Relaxed structures: Fm-3m Al(111) on Pm-3n Nb3Te(110)

17 cells of Al(111) on 3 of Nb3Te(110), with [2-31] along [1-10]; the film is strained by +2.0% and −1.5% in the plane and +0.0% along its normal. The learned potential PET-MAD placed the film on the substrate, for up to three pairs of terminations. DFT then relaxed up to 6 Å on each side of the interface, with the rest of the substrate held and the rest of the film rigid, and the same atoms of each slab alone.

The interface (Al102Nb72Te24), relaxed in r2SCAN+rVV10:
198
Lattice="0 7.4296 0 -15.7606 0 0 0 0 40.32" pbc="T T F"
Te -10.506 0.013 6.508
Te -5.252 0.013 6.508
Te 0.001 0.013 6.508
Te -13.138 3.704 6.513
Te -7.885 3.704 6.513
Te -2.631 3.704 6.513
Nb -10.511 4.557 7.483
Nb -5.258 4.557 7.483
Nb -0.004 4.557 7.483
Nb -13.131 6.591 7.484
Nb -7.877 6.591 7.484
Nb -2.624 6.591 7.484
Nb -14.446 1.859 8.427
Nb -11.818 1.857 8.425
Nb -9.192 1.859 8.427
Nb -6.564 1.857 8.425
Nb -3.939 1.859 8.427
Nb -1.311 1.857 8.425
Nb -13.133 4.691 9.266
Nb -7.879 4.691 9.266
Nb -2.626 4.691 9.266
Nb -10.508 6.457 9.263
Nb -5.254 6.457 9.263
Nb -0.001 6.457 9.263
Te -13.134 0.001 10.229
Te -7.88 0.001 10.229
Te -2.627 0.001 10.229
Te -10.506 3.717 10.229
Te -5.253 3.717 10.229
Te 0.001 3.717 10.229
Nb -10.507 0.93 11.129
Nb -5.254 0.93 11.129
Nb 0 0.93 11.129
Nb -13.133 2.784 11.128
Nb -7.88 2.784 11.128
Nb -2.626 2.784 11.128
Nb -14.447 5.572 12.068
Nb -11.82 5.572 12.068
Nb -9.194 5.572 12.068
Nb -6.567 5.572 12.068
Nb -3.94 5.572 12.068
Nb -1.313 5.572 12.068
Nb -13.134 0.929 12.997
Nb -7.88 0.929 12.997
Nb -2.627 0.929 12.997
Nb -10.507 2.786 12.997
Nb -5.253 2.786 12.997
Nb 0 2.786 12.997
Te -10.507 0 13.925
Te -5.253 0 13.925
Te 0 0 13.925
Te -13.134 3.715 13.925
Te -7.88 3.715 13.925
Te -2.627 3.715 13.925
Nb -10.507 4.644 14.854
Nb -5.253 4.644 14.854
Nb 0 4.644 14.854
Nb -13.134 6.501 14.854
Nb -7.88 6.501 14.854
Nb -2.627 6.501 14.854
Nb -14.448 1.855 15.772
Nb -11.821 1.858 15.764
Nb -9.196 1.858 15.766
Nb -6.566 1.857 15.766
Nb -3.939 1.855 15.768
Nb -1.313 1.853 15.77
Nb -13.136 4.663 16.721
Nb -7.881 4.666 16.714
Nb -2.619 4.659 16.715
Nb -15.756 6.475 16.726
Nb -10.512 6.484 16.718
Nb -5.261 6.48 16.714
Te -7.89 0.009 17.649
Te -10.509 3.72 17.648
Te -5.247 3.711 17.64
Te -2.627 7.419 17.647
Te -13.133 0.006 17.657
Te -15.754 3.703 17.667
Nb -5.253 0.949 18.549
Nb -10.515 0.974 18.546
Nb -2.622 2.742 18.54
Nb -7.882 2.766 18.55
Nb -0.005 0.947 18.566
Nb -13.128 2.755 18.561
Nb -14.443 5.578 19.525
Nb -11.823 5.573 19.522
Nb -9.198 5.577 19.514
Nb -6.566 5.572 19.491
Nb -3.939 5.56 19.518
Nb -1.307 5.572 19.521
Nb -13.176 0.914 20.438
Nb -7.874 0.937 20.408
Nb -2.632 0.898 20.414
Nb -10.503 2.829 20.422
Nb -5.248 2.781 20.394
Nb -15.732 2.785 20.453
Al -10.516 0.028 21.113
Al -13.118 3.703 21.144
Al -7.869 3.725 21.145
Al -2.612 3.699 21.105
Al -15.756 0.01 21.177
Al -5.264 7.41 21.153
Al -5.325 4.829 22.101
Al -0.002 4.845 22.116
Al -10.473 4.893 22.144
Al -7.87 6.299 22.073
Al -2.58 6.259 22.116
Al -13.122 6.275 22.15
Al -11.848 1.817 22.642
Al -1.298 1.849 22.636
Al -9.214 1.857 22.641
Al -6.562 1.893 22.644
Al -3.916 1.879 22.655
Al -14.488 2.027 22.825
Al -6.1 6.571 24.334
Al -7.133 3.949 24.468
Al -1.512 4.947 24.497
Al -14.511 5.245 24.548
Al -11.7 5.663 24.522
Al -0.456 0.193 24.614
Al -4.284 4.412 24.602
Al -8.921 6.07 24.568
Al -13.439 0.396 24.673
Al -10.681 0.807 24.743
Al -12.757 3.114 24.726
Al -9.93 3.519 24.669
Al -3.337 7.046 24.654
Al -7.937 1.277 24.835
Al -5.203 1.747 24.866
Al -2.417 2.31 24.854
Al -9.205 0.318 26.973
Al -6.423 0.755 26.973
Al -3.642 1.192 26.973
Al -0.861 1.629 26.973
Al -13.84 2.066 26.973
Al -11.059 2.503 26.973
Al -8.278 2.94 26.973
Al -5.496 3.377 26.973
Al -2.715 3.814 26.973
Al -15.694 4.251 26.973
Al -12.913 4.688 26.973
Al -10.132 5.125 26.973
Al -7.351 5.562 26.973
Al -4.569 5.999 26.973
Al -1.788 6.436 26.973
Al -14.767 6.873 26.973
Al -11.986 7.31 26.973
Al -4.878 0.172 29.27
Al -2.097 0.609 29.27
Al -15.076 1.046 29.27
Al -12.295 1.483 29.27
Al -9.514 1.92 29.27
Al -6.732 2.357 29.27
Al -3.951 2.794 29.27
Al -1.17 3.231 29.27
Al -14.149 3.669 29.27
Al -11.368 4.106 29.27
Al -8.587 4.543 29.27
Al -5.805 4.98 29.27
Al -3.024 5.417 29.27
Al -0.243 5.854 29.27
Al -13.222 6.291 29.27
Al -10.441 6.728 29.27
Al -7.66 7.165 29.27
Al -0.571 0.016 31.561
Al -13.55 0.454 31.561
Al -10.769 0.891 31.561
Al -7.988 1.328 31.561
Al -5.207 1.765 31.561
Al -2.425 2.202 31.561
Al -15.405 2.639 31.561
Al -12.623 3.076 31.561
Al -9.842 3.513 31.561
Al -7.061 3.95 31.561
Al -4.279 4.387 31.561
Al -1.498 4.824 31.561
Al -14.478 5.261 31.561
Al -11.696 5.698 31.561
Al -8.915 6.135 31.561
Al -6.134 6.572 31.561
Al -3.352 7.009 31.561
Al -9.24 0.298 33.877
Al -6.459 0.735 33.877
Al -3.677 1.172 33.877
Al -0.896 1.609 33.877
Al -13.875 2.046 33.877
Al -11.094 2.483 33.877
Al -8.313 2.921 33.877
Al -5.532 3.357 33.877
Al -2.75 3.795 33.877
Al -15.73 4.232 33.877
Al -12.948 4.669 33.877
Al -10.167 5.106 33.877
Al -7.386 5.543 33.877
Al -4.604 5.98 33.877
Al -1.823 6.417 33.877
Al -14.803 6.854 33.877
Al -12.021 7.291 33.877

The strained slab of Fm-3m Al(111) alone (Al102), relaxed in r2SCAN+rVV10:
102
Lattice="0 7.4296 0 -15.7606 0 0 0 0 25.6" pbc="T T F"
Al -4.858 0.156 7.071
Al -2.077 0.593 7.071
Al -15.056 1.03 7.071
Al -12.275 1.467 7.071
Al -9.494 1.904 7.071
Al -6.712 2.341 7.071
Al -3.931 2.778 7.071
Al -1.15 3.215 7.071
Al -14.129 3.652 7.071
Al -11.348 4.089 7.071
Al -8.566 4.526 7.071
Al -5.785 4.963 7.071
Al -3.004 5.4 7.071
Al -0.223 5.837 7.071
Al -13.202 6.274 7.071
Al -10.421 6.711 7.071
Al -7.639 7.148 7.071
Al -0.537 0.013 9.36
Al -13.517 0.45 9.36
Al -10.735 0.887 9.36
Al -7.954 1.324 9.36
Al -5.173 1.761 9.36
Al -2.391 2.198 9.36
Al -15.371 2.635 9.36
Al -12.589 3.072 9.36
Al -9.808 3.509 9.36
Al -7.027 3.946 9.36
Al -4.245 4.383 9.36
Al -1.464 4.82 9.36
Al -14.444 5.257 9.36
Al -11.662 5.694 9.36
Al -8.881 6.131 9.36
Al -6.1 6.568 9.36
Al -3.318 7.006 9.36
Al -9.207 0.299 11.652
Al -6.425 0.736 11.652
Al -3.644 1.173 11.652
Al -0.863 1.61 11.652
Al -13.842 2.047 11.652
Al -11.061 2.484 11.652
Al -8.279 2.921 11.652
Al -5.498 3.358 11.652
Al -2.717 3.795 11.652
Al -15.696 4.232 11.652
Al -12.915 4.669 11.652
Al -10.134 5.106 11.652
Al -7.352 5.543 11.652
Al -4.571 5.981 11.652
Al -1.79 6.418 11.652
Al -14.769 6.855 11.652
Al -11.988 7.292 11.652
Al -4.88 0.153 13.949
Al -2.099 0.59 13.949
Al -15.078 1.028 13.949
Al -12.297 1.465 13.949
Al -9.516 1.902 13.949
Al -6.734 2.339 13.949
Al -3.953 2.776 13.949
Al -1.172 3.213 13.949
Al -14.151 3.65 13.949
Al -11.37 4.087 13.949
Al -8.588 4.524 13.949
Al -5.807 4.961 13.949
Al -3.026 5.398 13.949
Al -0.245 5.835 13.949
Al -13.224 6.272 13.949
Al -10.443 6.709 13.949
Al -7.661 7.146 13.949
Al -13.552 0.435 16.241
Al -10.771 0.872 16.241
Al -7.99 1.309 16.241
Al -5.208 1.746 16.241
Al -2.427 2.183 16.241
Al -15.406 2.62 16.241
Al -12.625 3.057 16.241
Al -9.844 3.494 16.241
Al -7.063 3.931 16.241
Al -4.281 4.368 16.241
Al -1.5 4.805 16.241
Al -14.479 5.242 16.241
Al -11.698 5.679 16.241
Al -8.917 6.116 16.241
Al -6.136 6.553 16.241
Al -3.354 6.99 16.241
Al -0.573 7.427 16.241
Al -9.242 0.279 18.556
Al -6.46 0.717 18.556
Al -3.679 1.154 18.556
Al -0.898 1.591 18.556
Al -13.877 2.028 18.556
Al -11.096 2.465 18.556
Al -8.315 2.902 18.556
Al -5.533 3.339 18.556
Al -2.752 3.776 18.556
Al -15.731 4.213 18.556
Al -12.95 4.65 18.556
Al -10.169 5.087 18.556
Al -7.388 5.524 18.556
Al -4.606 5.961 18.556
Al -1.825 6.398 18.556
Al -14.804 6.835 18.556
Al -12.023 7.272 18.556
